Relaxed structures from a DFT study of one Cd atom on free-standing monolayer 1H-WSe2 with two Se vacancies, one in each face and as close as they can be

They can include metastable forms and reference structures, such as a clean host or a free molecule. Learned potentials proposed many of the starting structures, and made any amorphous part.

A slab (CdSe52W27), relaxed in r2SCAN+rVV10:
80
Lattice="14.8463 8.5715 0 -14.8463 8.5715 0 0 0 17" pbc="T T F"
Se -1.596 2.751 5.777
Se 1.594 2.752 5.777
Se -4.936 2.873 5.769
Se 4.934 2.873 5.769
Se -6.607 5.741 5.772
Se -3.288 5.704 5.771
Se -0.001 5.699 5.773
Se 3.285 5.704 5.771
Se 6.604 5.741 5.772
Se -9.933 5.757 5.773
Se 9.93 5.757 5.773
Se -11.688 8.613 5.777
Se -8.286 8.602 5.771
Se -4.95 8.595 5.775
Se -1.65 8.588 5.772
Se 1.647 8.588 5.772
Se 4.948 8.595 5.775
Se 8.283 8.602 5.771
Se 11.686 8.612 5.777
Se -6.594 11.457 5.772
Se -3.277 11.481 5.771
Se -0.001 11.468 5.769
Se 3.274 11.481 5.771
Se 6.591 11.457 5.772
Se -1.566 14.422 5.777
Se 1.563 14.422 5.777
W -1.403 0.833 7.426
W 1.4 0.833 7.426
W -6.596 3.831 7.433
W -3.274 3.784 7.431
W -0.001 3.769 7.434
W 3.272 3.784 7.431
W 6.594 3.831 7.433
W -11.604 6.722 7.434
W -8.271 6.697 7.433
W -4.942 6.678 7.433
W -1.646 6.669 7.433
W 1.643 6.669 7.433
W 4.94 6.678 7.433
W 8.268 6.697 7.433
W 11.601 6.722 7.434
W -9.955 9.55 7.432
W -6.614 9.547 7.433
W 6.612 9.547 7.433
W 9.952 9.55 7.432
W -3.294 9.56 7.433
W -0.001 9.552 7.433
W 3.291 9.56 7.433
W -4.934 12.42 7.433
W 4.931 12.42 7.433
W -1.621 12.452 7.431
W 1.618 12.452 7.431
W -0.001 15.548 7.426
Se -1.597 2.746 9.085
Se 1.595 2.746 9.085
Se -4.935 2.872 9.095
Se 4.933 2.872 9.095
Se -6.606 5.741 9.094
Se -3.288 5.702 9.094
Se -0.001 5.698 9.095
Se 3.285 5.702 9.094
Se 6.604 5.741 9.094
Se -9.933 5.758 9.095
Se 9.931 5.758 9.095
Se -11.692 8.616 9.085
Se -8.287 8.602 9.094
Se -4.95 8.595 9.091
Se -1.65 8.588 9.094
Se 1.647 8.588 9.094
Se 4.948 8.595 9.091
Se 8.285 8.602 9.094
Se 11.69 8.616 9.085
Se -6.594 11.457 9.094
Se -3.275 11.482 9.094
Se -0.001 11.469 9.095
Se 3.273 11.482 9.094
Se 6.591 11.457 9.094
Se -1.561 14.423 9.085
Se 1.559 14.423 9.085
Cd -0.002 0.032 11.231
